Relaxed structures: P4/nmm NdOCl(001) on P4/nmm Ba2OTe(001)

8 cells of NdOCl(001) on 5 of Ba2OTe(001), with [1-10] along [120]; the film is strained by −1.1% and −1.1% in the plane and +1.5% along its normal. The learned potential PET-MAD placed the film on the substrate, for up to three pairs of terminations. DFT then relaxed up to 6 Å on each side of the interface, with the rest of the substrate held and the rest of the film rigid, and the same atoms of each slab alone.

The interface (40 Ba, 48 Cl, 48 Nd, 68 O and 20 Te atoms), relaxed in r2SCAN+rVV10:
224
Lattice="5.0417 10.0835 0 -10.0835 5.0417 0 0 0 53.76" pbc="T T F"
Ba -5.038 2.524 7.28
Ba 0.003 2.524 7.28
Ba -5.038 7.565 7.28
Ba 0.003 7.565 7.28
Ba -5.038 12.607 7.28
Te -7.561 5.045 7.602
Te -2.519 5.045 7.602
Te 2.523 5.045 7.602
Te -2.519 10.087 7.602
Te 2.523 10.087 7.602
O -5.037 2.526 9.661
O 0.005 2.526 9.661
O -5.037 7.567 9.661
O 0.005 7.567 9.661
O -5.037 12.609 9.661
Ba -2.528 2.521 10.562
Ba -5.048 5.042 10.567
Ba -0.006 5.042 10.567
Ba -7.57 7.563 10.562
Ba -2.528 7.563 10.562
Ba 2.514 7.563 10.562
Ba -5.048 10.083 10.567
Ba -0.006 10.083 10.567
Ba 5.036 10.083 10.567
Ba -2.528 12.605 10.562
O -7.563 5.042 11.443
O -2.521 5.042 11.443
O 2.521 5.042 11.443
O -2.521 10.084 11.443
O 2.521 10.084 11.443
Te -5.042 2.521 13.528
Te 0 2.521 13.528
Te -5.042 7.563 13.528
Te 0 7.563 13.528
Te -5.042 12.604 13.528
Ba -7.563 5.042 13.882
Ba -2.521 5.042 13.882
Ba 2.521 5.042 13.882
Ba -2.521 10.084 13.882
Ba 2.521 10.084 13.882
Ba -5.042 2.521 17.196
Ba 0 2.521 17.196
Ba -5.042 7.563 17.196
Ba 0 7.563 17.196
Ba -5.042 12.604 17.196
Te -7.563 5.042 17.55
Te -2.521 5.042 17.55
Te 2.521 5.042 17.55
Te -2.521 10.084 17.55
Te 2.521 10.084 17.55
O -5.042 2.521 19.635
O 0 2.521 19.635
O -5.042 7.563 19.635
O 0 7.563 19.635
O -5.042 12.604 19.635
Ba -2.518 2.521 20.54
Ba -5.043 5.045 20.535
Ba -0.005 5.041 20.536
Ba -7.563 7.559 20.533
Ba -2.521 7.564 20.529
Ba 2.518 7.566 20.54
Ba -5.04 10.085 20.537
Ba 0 10.08 20.539
Ba 5.039 10.083 20.529
Ba -2.525 12.603 20.534
O -7.567 5.036 21.428
O -2.528 5.044 21.439
O -2.517 10.082 21.438
O 2.521 10.088 21.448
O 2.519 5.041 21.466
Te -0.031 2.528 23.481
Te -5.06 7.535 23.496
Te 0.011 7.595 23.474
Te -5.011 12.585 23.49
Te -5.044 2.53 23.625
Ba -7.575 5.042 23.822
Ba 2.519 5.036 23.833
Ba -2.524 5.055 23.83
Ba -2.524 10.074 23.831
Ba 2.532 10.084 23.839
Cl -2.51 1.38 27.118
Cl -7.625 4.042 27.12
Cl -3.726 5.251 27.119
Cl -1.352 10.218 27.118
Cl 1.343 2.762 27.184
Cl -0.011 6.388 27.2
Cl 3.636 7.76 27.179
Cl -5.092 9.129 27.169
Nd -5.064 2.713 28.494
Nd -0.032 0.197 28.564
Nd -1.259 3.982 28.57
Nd 2.491 5.239 28.617
Nd -6.334 6.527 28.556
Nd -2.544 7.754 28.565
Nd 1.238 8.991 28.568
Nd -3.836 11.533 28.554
O -3.183 3.337 29.73
O -5.692 4.602 29.719
O 0.596 10.913 29.728
O -1.914 12.174 29.718
O -0.654 2.08 29.768
O 0.602 4.596 29.818
O -8.214 5.867 29.767
O -1.92 5.861 29.781
O -4.435 7.129 29.759
O 1.854 7.131 29.815
O -6.947 8.386 29.809
O -0.663 8.385 29.77
O -3.179 9.653 29.769
O 3.119 9.65 29.779
O -5.695 10.92 29.805
O -4.441 13.434 29.759
Nd -7.578 3.972 30.943
Nd -1.286 10.291 30.95
Nd -2.56 1.459 30.955
Nd 1.236 2.703 30.993
Nd -3.815 5.225 30.95
Nd -0.038 6.497 30.997
Nd 3.757 7.769 30.992
Nd -5.057 9.019 30.989
Cl -0.027 0.195 32.318
Cl -5.069 2.716 32.318
Cl -1.287 3.976 32.318
Cl 2.494 5.237 32.318
Cl -6.329 6.497 32.318
Cl -2.548 7.758 32.318
Cl 1.234 9.018 32.318
Cl -3.808 11.539 32.318
Cl -2.549 1.455 34.07
Cl 1.232 2.715 34.07
Cl -7.591 3.975 34.07
Cl -3.81 5.236 34.07
Cl -0.028 6.496 34.07
Cl 3.753 7.757 34.07
Cl -5.07 9.017 34.07
Cl -1.289 10.278 34.07
Nd -0.029 0.195 35.416
Nd -5.07 2.715 35.416
Nd -1.289 3.976 35.416
Nd 2.492 5.236 35.416
Nd -6.331 6.497 35.416
Nd -2.55 7.757 35.416
Nd 1.232 9.018 35.416
Nd -3.81 11.539 35.416
O -0.657 2.085 36.627
O -3.181 3.347 36.625
O -5.699 4.606 36.627
O 0.6 4.607 36.625
O -8.223 5.867 36.625
O -1.917 5.867 36.627
O -4.441 7.128 36.625
O 1.864 7.127 36.627
O -6.959 8.387 36.627
O -0.66 8.388 36.625
O -3.178 9.648 36.627
O 3.121 9.649 36.625
O -5.702 10.909 36.625
O 0.604 10.908 36.627
O -1.921 12.17 36.625
O -4.438 13.429 36.627
Nd -2.548 1.457 37.835
Nd 1.233 2.717 37.835
Nd -7.59 3.978 37.835
Nd -3.808 5.238 37.835
Nd -0.027 6.498 37.835
Nd 3.754 7.759 37.835
Nd -5.069 9.019 37.835
Nd -1.288 10.28 37.835
Cl -0.027 0.195 39.182
Cl -5.069 2.716 39.182
Cl -1.287 3.976 39.182
Cl 2.494 5.237 39.182
Cl -6.329 6.497 39.182
Cl -2.548 7.758 39.182
Cl 1.234 9.018 39.182
Cl -3.808 11.539 39.182
Cl -2.549 1.455 40.934
Cl 1.232 2.715 40.934
Cl -7.591 3.975 40.934
Cl -3.81 5.236 40.934
Cl -0.028 6.496 40.934
Cl 3.753 7.757 40.934
Cl -5.07 9.017 40.934
Cl -1.289 10.278 40.934
Nd -0.031 0.195 42.336
Nd -5.073 2.716 42.336
Nd -1.291 3.976 42.336
Nd 2.49 5.237 42.336
Nd -6.333 6.497 42.336
Nd -2.552 7.758 42.336
Nd 1.23 9.018 42.336
Nd -3.812 11.539 42.336
O -0.656 2.085 43.596
O -3.177 3.346 43.593
O -5.697 4.606 43.596
O 0.604 4.607 43.593
O -8.219 5.867 43.593
O -1.916 5.867 43.596
O -4.438 7.128 43.593
O 1.865 7.127 43.596
O -6.958 8.388 43.596
O -0.657 8.388 43.593
O -3.176 9.648 43.596
O 3.125 9.649 43.593
O -5.698 10.909 43.593
O 0.605 10.909 43.596
O -1.917 12.17 43.593
O -4.437 13.429 43.596
Nd -2.55 1.454 44.86
Nd 1.231 2.715 44.86
Nd -7.592 3.975 44.86
Nd -3.811 5.236 44.86
Nd -0.03 6.496 44.86
Nd 3.752 7.756 44.86
Nd -5.071 9.017 44.86
Nd -1.29 10.277 44.86
Cl -0.03 0.194 46.312
Cl -5.072 2.715 46.312
Cl -1.29 3.975 46.312
Cl 2.491 5.235 46.312
Cl -6.332 6.496 46.312
Cl -2.551 7.756 46.312
Cl 1.231 9.017 46.312
Cl -3.811 11.538 46.312

The strained slab of P4/nmm NdOCl(001) alone (48 Cl, 48 Nd and 48 O atoms), relaxed in r2SCAN+rVV10:
144
Lattice="5.0417 10.0835 0 -10.0835 5.0417 0 0 0 33.6" pbc="T T F"
Cl -2.55 1.455 7.3
Cl 1.231 2.716 7.3
Cl -7.592 3.976 7.3
Cl -3.811 5.237 7.3
Cl -0.029 6.497 7.3
Cl 3.752 7.758 7.3
Cl -5.071 9.018 7.3
Cl -1.29 10.278 7.3
Nd -0.029 0.195 8.731
Nd -5.071 2.716 8.731
Nd -1.289 3.977 8.731
Nd 2.492 5.237 8.731
Nd -6.331 6.497 8.731
Nd -2.55 7.758 8.731
Nd 1.231 9.018 8.731
Nd -3.81 11.539 8.731
O -0.659 2.086 9.936
O -3.18 3.346 9.936
O -5.701 4.607 9.936
O 0.601 4.607 9.936
O -8.222 5.867 9.936
O -1.92 5.867 9.936
O -4.441 7.128 9.936
O 1.862 7.128 9.936
O -6.962 8.388 9.936
O -0.659 8.388 9.936
O -3.18 9.649 9.936
O 3.122 9.649 9.936
O -5.701 10.909 9.936
O 0.601 10.909 9.936
O -1.92 12.169 9.936
O -4.441 13.43 9.936
Nd -2.55 1.456 11.142
Nd 1.231 2.716 11.142
Nd -7.592 3.977 11.142
Nd -3.811 5.237 11.142
Nd -0.029 6.497 11.142
Nd 3.752 7.758 11.142
Nd -5.071 9.018 11.142
Nd -1.29 10.279 11.142
Cl -0.029 0.195 12.492
Cl -5.071 2.716 12.492
Cl -1.29 3.976 12.492
Cl 2.491 5.237 12.492
Cl -6.332 6.497 12.492
Cl -2.55 7.758 12.492
Cl 1.231 9.018 12.492
Cl -3.811 11.539 12.492
Cl -2.552 1.455 14.244
Cl 1.229 2.715 14.244
Cl -7.594 3.975 14.244
Cl -3.812 5.236 14.244
Cl -0.031 6.496 14.244
Cl 3.75 7.757 14.244
Cl -5.073 9.017 14.244
Cl -1.292 10.278 14.244
Nd -0.031 0.195 15.59
Nd -5.073 2.715 15.59
Nd -1.292 3.976 15.59
Nd 2.49 5.236 15.59
Nd -6.333 6.497 15.59
Nd -2.552 7.757 15.59
Nd 1.229 9.018 15.59
Nd -3.813 11.539 15.59
O -0.659 2.085 16.801
O -3.183 3.347 16.799
O -5.701 4.606 16.801
O 0.598 4.607 16.799
O -8.225 5.868 16.799
O -1.92 5.867 16.801
O -4.444 7.128 16.799
O 1.862 7.127 16.801
O -6.962 8.387 16.801
O -0.662 8.388 16.799
O -3.18 9.648 16.801
O 3.119 9.649 16.799
O -5.704 10.909 16.799
O 0.601 10.908 16.801
O -1.923 12.17 16.799
O -4.441 13.429 16.801
Nd -2.55 1.457 18.009
Nd 1.231 2.717 18.009
Nd -7.592 3.978 18.009
Nd -3.811 5.238 18.009
Nd -0.03 6.498 18.009
Nd 3.752 7.759 18.009
Nd -5.071 9.019 18.009
Nd -1.29 10.28 18.009
Cl -0.029 0.195 19.356
Cl -5.071 2.716 19.356
Cl -1.29 3.976 19.356
Cl 2.491 5.237 19.356
Cl -6.332 6.497 19.356
Cl -2.55 7.758 19.356
Cl 1.231 9.018 19.356
Cl -3.811 11.539 19.356
Cl -2.552 1.455 21.108
Cl 1.229 2.715 21.108
Cl -7.594 3.975 21.108
Cl -3.812 5.236 21.108
Cl -0.031 6.496 21.108
Cl 3.75 7.757 21.108
Cl -5.073 9.017 21.108
Cl -1.292 10.278 21.108
Nd -0.033 0.195 22.51
Nd -5.075 2.716 22.51
Nd -1.294 3.977 22.51
Nd 2.488 5.237 22.51
Nd -6.336 6.497 22.51
Nd -2.554 7.758 22.51
Nd 1.227 9.018 22.51
Nd -3.815 11.539 22.51
O -0.658 2.086 23.77
O -3.18 3.347 23.767
O -5.7 4.606 23.77
O 0.602 4.607 23.767
O -8.222 5.867 23.767
O -1.918 5.867 23.77
O -4.44 7.128 23.767
O 1.863 7.127 23.77
O -6.96 8.388 23.77
O -0.659 8.388 23.767
O -3.179 9.648 23.77
O 3.122 9.649 23.767
O -5.701 10.909 23.767
O 0.602 10.909 23.77
O -1.919 12.17 23.767
O -4.439 13.43 23.77
Nd -2.553 1.454 25.034
Nd 1.228 2.715 25.034
Nd -7.595 3.975 25.034
Nd -3.813 5.236 25.034
Nd -0.032 6.496 25.034
Nd 3.749 7.756 25.034
Nd -5.074 9.017 25.034
Nd -1.292 10.277 25.034
Cl -0.032 0.194 26.486
Cl -5.074 2.715 26.486
Cl -1.293 3.975 26.486
Cl 2.488 5.236 26.486
Cl -6.335 6.496 26.486
Cl -2.553 7.756 26.486
Cl 1.228 9.017 26.486
Cl -3.814 11.538 26.486
